Relaxed surfaces of BiY3O6 (R-3)

Miller indices refer to the conventional cell with roughly a = 5.9 Å, c = 29.5 Å. A slab's termination, or an adsorbate's site, needn't be the most stable one. Unless it was free, the lattice is the bulk crystal's, which may come from another functional.

A (0001) slab with H2O added as an adsorbate (2 Bi, 2 H, 13 O and 6 Y atoms), relaxed in r2SCAN with the first 6 atoms held:
23
Lattice="5.8948 0 0 -2.9474 5.1051 0 0 0 24.4406" pbc="T T F"
Bi 0.001 0 6.474
O 0.83 1.635 7.464
O -1.947 3.57 7.466
O 1.118 5.008 7.462
Y 2.948 1.702 8.277
Y 0 3.403 8.819
O 2.169 0.18 9.791
O 4.655 1.783 9.787
O 2.02 3.139 9.792
Y 0.001 0.003 10.465
Y 2.945 1.701 11.47
O 0.781 1.515 12.136
O -2.011 3.657 12.146
O 1.253 5.033 12.152
Y 0.011 3.404 13.11
Y -2.935 5.096 13.657
O 2.139 0.075 14.442
O 4.845 1.813 14.547
O 1.961 3.222 14.453
Bi 2.904 1.694 15.502
H -0.162 1.888 15.947
O 0.415 1.811 16.766
H 0.08 1.044 17.24

A (0001) slab (2 Bi, 12 O and 6 Y atoms), relaxed in r2SCAN with the first 6 atoms held:
20
Lattice="5.8948 0 0 -2.9474 5.1051 0 0 0 24.4406" pbc="T T F"
Bi 0.001 0 6.474
O 0.83 1.635 7.464
O -1.947 3.57 7.466
O 1.118 5.008 7.462
Y 2.948 1.702 8.277
Y 0 3.403 8.819
O 2.167 0.183 9.789
O 4.655 1.785 9.79
O 2.022 3.137 9.79
Y 2.947 5.104 10.465
Y 2.947 1.703 11.466
O 0.782 1.521 12.145
O -2.02 3.67 12.143
O 1.243 5.023 12.141
Y 0.001 3.405 13.116
Y 0.001 0.001 13.653
O 2.121 0.069 14.465
O 4.778 1.801 14.468
O 1.95 3.236 14.464
Bi 2.948 1.703 15.458
